Relaxed surfaces of Tc (P63/mmc)

Miller indices refer to the conventional cell with roughly a = 2.7 Å, c = 4.4 Å. A slab's termination, or an adsorbate's site, needn't be the most stable one. Unless it was free, the lattice is the bulk crystal's, which may come from another functional.

A (10-11) slab (Tc16), relaxed in r2SCAN+rVV10:
16
Lattice="2.7296 0 0 1.3648 4.9691 0 0 0 29.3414" pbc="T T F"
Tc 2.73 2.126 7.301
Tc 1.365 4.479 7.593
Tc 1.365 1.003 9.313
Tc 2.73 3.266 9.564
Tc 1.365 4.879 11.395
Tc 1.365 2.174 11.704
Tc 2.73 3.752 13.472
Tc 2.73 1.027 13.77
Tc 1.365 2.635 15.571
Tc 2.73 4.879 15.869
Tc 2.73 1.487 17.637
Tc 1.365 3.752 17.946
Tc 1.365 0.396 19.778
Tc 2.73 2.659 20.029
Tc 1.365 4.152 21.748
Tc 1.365 1.536 22.04

A (0001) slab (Tc8), relaxed in r2SCAN+rVV10:
8
Lattice="2.7296 0 0 -1.3648 2.3639 0 0 0 29.7378" pbc="T T F"
Tc 0 1.576 7.281
Tc 1.365 0.788 9.313
Tc 0 1.576 11.626
Tc 1.365 0.788 13.723
Tc 0 1.576 16.015
Tc 1.365 0.788 18.112
Tc 0 1.576 20.425
Tc 1.365 0.788 22.457

A (10-10) slab (Tc14), relaxed in r2SCAN+rVV10:
14
Lattice="2.7296 0 0 0 4.3708 0 0 0 29.4112" pbc="T T F"
Tc 1.365 3.278 7.327
Tc 0 1.093 8.037
Tc 0 3.278 9.564
Tc 1.365 1.093 10.353
Tc 1.365 3.278 11.957
Tc 0 1.093 12.736
Tc 0 3.278 14.312
Tc 1.365 1.093 15.099
Tc 1.365 3.278 16.675
Tc 0 1.093 17.454
Tc 0 3.278 19.058
Tc 1.365 1.093 19.848
Tc 1.365 3.278 21.375
Tc 0 1.093 22.084

A (11-20) slab (Tc22), relaxed in r2SCAN+rVV10:
22
Lattice="4.3708 0 0 0 4.7278 0 0 0 28.0879" pbc="T T F"
Tc 3.278 0.708 7.364
Tc 1.093 4.02 7.364
Tc 1.093 1.526 8.521
Tc 3.278 3.202 8.521
Tc 3.278 0.777 9.926
Tc 1.093 3.951 9.926
Tc 1.093 1.587 11.306
Tc 3.278 3.141 11.306
Tc 3.278 0.799 12.697
Tc 1.093 3.929 12.697
Tc 1.093 1.571 14.044
Tc 3.278 3.157 14.044
Tc 3.278 0.799 15.391
Tc 1.093 3.929 15.391
Tc 1.093 1.587 16.782
Tc 3.278 3.141 16.782
Tc 3.278 0.777 18.162
Tc 1.093 3.951 18.162
Tc 1.093 1.526 19.567
Tc 3.278 3.202 19.567
Tc 3.278 0.708 20.724
Tc 1.093 4.02 20.724

A (30-32) slab (Tc60), relaxed in r2SCAN+rVV10:
60
Lattice="2.7296 0 0 0 27.8774 0 0 0 25.5587" pbc="T T F"
Tc 0 2.555 7.347
Tc 1.365 4.836 7.367
Tc 0 0.001 7.999
Tc 1.365 25.523 8.046
Tc 1.365 11.566 8.106
Tc 0 13.847 8.108
Tc 0 6.661 8.698
Tc 1.365 9.009 8.721
Tc 1.365 22.978 8.699
Tc 0 20.621 8.76
Tc 0 4.013 9.419
Tc 1.365 15.677 9.436
Tc 0 18.013 9.431
Tc 1.365 1.751 9.482
Tc 1.365 26.976 10.12
Tc 1.365 13.043 10.171
Tc 0 24.713 10.201
Tc 0 10.792 10.258
Tc 0 22.075 10.826
Tc 1.365 5.93 10.918
Tc 0 8.204 10.906
Tc 1.365 19.802 10.915
Tc 1.365 17.211 11.625
Tc 0 0.979 11.698
Tc 1.365 3.276 11.687
Tc 0 14.931 11.665
Tc 1.365 23.924 12.428
Tc 0 26.222 12.401
Tc 1.365 9.964 12.467
Tc 0 12.315 12.451
Tc 1.365 7.366 13.131
Tc 0 18.975 13.107
Tc 1.365 21.326 13.092
Tc 0 5.068 13.158
Tc 1.365 0.137 13.872
Tc 0 2.434 13.861
Tc 1.365 14.079 13.934
Tc 0 16.359 13.894
Tc 1.365 11.488 14.644
Tc 1.365 25.36 14.641
Tc 0 9.215 14.733
Tc 0 23.086 14.653
Tc 0 20.498 15.301
Tc 1.365 4.314 15.439
Tc 0 6.577 15.358
Tc 1.365 18.247 15.388
Tc 1.365 1.662 16.077
Tc 0 13.277 16.127
Tc 1.365 15.613 16.123
Tc 0 27.277 16.139
Tc 0 10.669 16.799
Tc 1.365 22.281 16.838
Tc 1.365 8.313 16.859
Tc 0 24.629 16.861
Tc 1.365 5.767 17.512
Tc 0 17.443 17.451
Tc 1.365 19.724 17.453
Tc 0 3.411 17.56
Tc 0 0.858 18.211
Tc 1.365 26.454 18.192

A (20-23) slab (Tc30), relaxed in r2SCAN+rVV10:
30
Lattice="2.7296 0 0 1.3648 11.2564 0 0 0 28.0552" pbc="T T F"
Tc 2.73 1.739 7.406
Tc 1.365 3.835 8.049
Tc 1.365 6.428 8.225
Tc 1.365 0.077 8.979
Tc 2.73 8.647 8.959
Tc 2.73 2.23 9.794
Tc 2.73 4.964 10.043
Tc 1.365 7.119 10.673
Tc 1.365 9.811 10.879
Tc 1.365 0.73 11.576
Tc 1.365 3.481 11.847
Tc 2.73 5.655 12.575
Tc 2.73 8.362 12.763
Tc 1.365 10.531 13.459
Tc 2.73 1.979 13.65
Tc 1.365 4.152 14.405
Tc 1.365 6.857 14.596
Tc 2.73 9.026 15.293
Tc 1.365 0.476 15.48
Tc 2.73 2.65 16.208
Tc 2.73 5.401 16.479
Tc 1.365 7.576 17.176
Tc 1.365 10.269 17.382
Tc 1.365 1.167 18.012
Tc 1.365 3.901 18.261
Tc 2.73 6.054 19.077
Tc 2.73 8.741 19.096
Tc 1.365 10.96 19.83
Tc 2.73 2.296 20.006
Tc 1.365 4.392 20.65

A (10-13) slab (Tc26), relaxed in r2SCAN+rVV10:
26
Lattice="2.7296 0 0 1.3648 8.3304 0 0 0 29.5301" pbc="T T F"
Tc 2.729 0.429 7.431
Tc 2.729 4.307 7.598
Tc 2.729 6.687 8.394
Tc 1.364 2.242 8.634
Tc 1.364 4.666 9.737
Tc 2.729 0.163 9.859
Tc 2.729 2.661 10.942
Tc 2.729 6.513 11.089
Tc 1.365 0.676 12.205
Tc 1.365 4.507 12.406
Tc 1.365 6.969 13.405
Tc 2.73 2.466 13.606
Tc 2.73 4.983 14.682
Tc 1.364 0.446 14.848
Tc 1.365 2.963 15.924
Tc 1.365 6.791 16.125
Tc 2.73 0.922 17.124
Tc 2.73 4.753 17.325
Tc 2.73 7.247 18.441
Tc 1.365 2.768 18.588
Tc 1.365 5.266 19.671
Tc 2.73 0.763 19.793
Tc 2.73 3.188 20.896
Tc 2.73 7.073 21.136
Tc 1.365 1.122 21.933
Tc 1.365 5 22.1

A (30-32) slab (Tc30), relaxed in r2SCAN+rVV10:
30
Lattice="2.7296 0 0 0 13.9387 0 0 0 24.8175" pbc="T T F"
Tc 0 2.537 7.361
Tc 1.365 4.811 7.368
Tc 0 0.006 7.995
Tc 1.365 11.606 8.051
Tc 0 6.66 8.666
Tc 1.365 9.015 8.677
Tc 0 4.001 9.433
Tc 1.365 1.752 9.513
Tc 1.365 13.049 10.123
Tc 0 10.795 10.211
Tc 1.365 5.929 10.884
Tc 0 8.204 10.855
Tc 0 0.959 11.735
Tc 1.365 3.252 11.72
Tc 1.365 9.961 12.421
Tc 0 12.304 12.397
Tc 0 5.074 13.098
Tc 1.365 7.367 13.083
Tc 0 2.397 13.934
Tc 1.365 0.123 13.963
Tc 1.365 11.47 14.606
Tc 0 9.216 14.695
Tc 0 6.574 15.305
Tc 1.365 4.325 15.385
Tc 0 13.25 16.14
Tc 1.365 1.667 16.151
Tc 1.365 8.32 16.823
Tc 0 10.659 16.767
Tc 0 3.515 17.449
Tc 1.365 5.79 17.456

A (21-33) slab (Tc30), relaxed in r2SCAN+rVV10:
30
Lattice="5.1531 0 0 -0.7229 7.1855 0 0 0 25.23" pbc="T T F"
Tc 1.598 6.934 7.407
Tc 4.137 6.092 7.52
Tc 1.317 2.034 8.01
Tc 3.917 1.542 8.215
Tc 3.133 4.053 8.678
Tc 0.654 4.61 8.733
Tc 0.64 0.012 9.523
Tc 2.482 6.511 9.656
Tc 2.415 1.801 10.339
Tc -0.119 2.567 10.302
Tc 4.314 5.053 10.986
Tc 1.756 4.343 11.11
Tc 4.389 0.434 11.844
Tc 1.074 6.852 11.943
Tc 3.609 2.922 12.566
Tc 1.007 2.208 12.664
Tc 2.818 5.464 13.287
Tc 0.226 4.697 13.386
Tc 2.859 0.787 14.12
Tc 0.302 0.078 14.244
Tc 4.735 2.564 14.928
Tc 2.2 3.329 14.891
Tc 1.41 5.805 15.574
Tc 3.975 5.118 15.707
Tc 3.962 0.521 16.497
Tc 1.483 1.077 16.552
Tc 0.698 3.589 17.015
Tc 3.299 3.096 17.22
Tc -0.244 6.224 17.71
Tc 2.295 5.382 17.823

A (10-12) slab (Tc20), relaxed in r2SCAN+rVV10:
20
Lattice="2.7296 0 0 0 6.4386 0 0 0 29.9521" pbc="T T F"
Tc 0 1.215 7.428
Tc 1.365 3.193 8.36
Tc 1.365 5.779 8.739
Tc 0 1.366 9.861
Tc 0 4.037 10.478
Tc 1.365 6.077 11.419
Tc 1.365 2.317 12.062
Tc 0 4.348 13.078
Tc 0 0.581 13.657
Tc 1.365 2.612 14.683
Tc 1.365 5.28 15.269
Tc 0 0.873 16.295
Tc 0 3.544 16.874
Tc 1.365 5.575 17.89
Tc 1.365 1.816 18.533
Tc 0 3.855 19.474
Tc 0 0.088 20.091
Tc 1.365 2.113 21.213
Tc 1.365 4.7 21.592
Tc 0 0.239 22.524

A (20-21) slab (Tc28), relaxed in r2SCAN+rVV10:
28
Lattice="2.7296 0 0 1.3648 9.0556 0 0 0 29.4626" pbc="T T F"
Tc 1.36 0.802 7.354
Tc 1.36 7.601 7.539
Tc 1.361 5.077 8.354
Tc 2.722 2.754 8.533
Tc 2.727 0.169 9.483
Tc 2.726 6.989 9.733
Tc 2.728 4.447 10.599
Tc 1.36 2.186 10.798
Tc 2.729 8.657 11.812
Tc 1.361 6.365 12
Tc 1.365 3.814 12.89
Tc 2.726 1.552 13.095
Tc 1.364 8.027 14.066
Tc 2.728 5.762 14.279
Tc 2.731 3.194 15.184
Tc 1.366 0.928 15.397
Tc 2.733 7.403 16.368
Tc 1.365 5.141 16.572
Tc 1.368 2.59 17.463
Tc 2.73 0.298 17.65
Tc 1.37 6.77 18.665
Tc 2.731 4.509 18.863
Tc 2.733 1.966 19.73
Tc 2.732 8.787 19.98
Tc 2.737 6.202 20.93
Tc 1.368 3.878 21.109
Tc 1.369 1.354 21.923
Tc 1.37 8.153 22.109

A (30-31) slab (Tc30), relaxed in r2SCAN+rVV10:
30
Lattice="2.7296 0 0 1.3648 13.3238 0 0 0 25.6841" pbc="T T F"
Tc 1.365 0.907 7.38
Tc 1.364 11.992 7.752
Tc 1.364 5.187 8.093
Tc 2.726 2.938 8.422
Tc 1.363 9.585 8.763
Tc 2.73 7.251 9.122
Tc 2.729 0.46 9.553
Tc 2.729 11.578 9.994
Tc 2.73 4.821 10.3
Tc 1.363 2.557 10.703
Tc 2.729 9.127 11.043
Tc 1.365 6.861 11.423
Tc 1.364 0.095 11.934
Tc 1.365 11.136 12.309
Tc 1.364 4.373 12.639
Tc 2.73 2.133 13.045
Tc 1.365 8.694 13.376
Tc 2.73 6.411 13.75
Tc 1.364 12.969 14.261
Tc 2.73 10.703 14.641
Tc 2.731 3.949 14.981
Tc 1.364 1.685 15.384
Tc 2.73 8.252 15.69
Tc 1.366 6.046 16.131
Tc 2.729 12.579 16.562
Tc 1.367 10.245 16.921
Tc 1.369 3.567 17.262
Tc 2.73 1.319 17.591
Tc 1.366 7.838 17.932
Tc 2.73 5.599 18.304
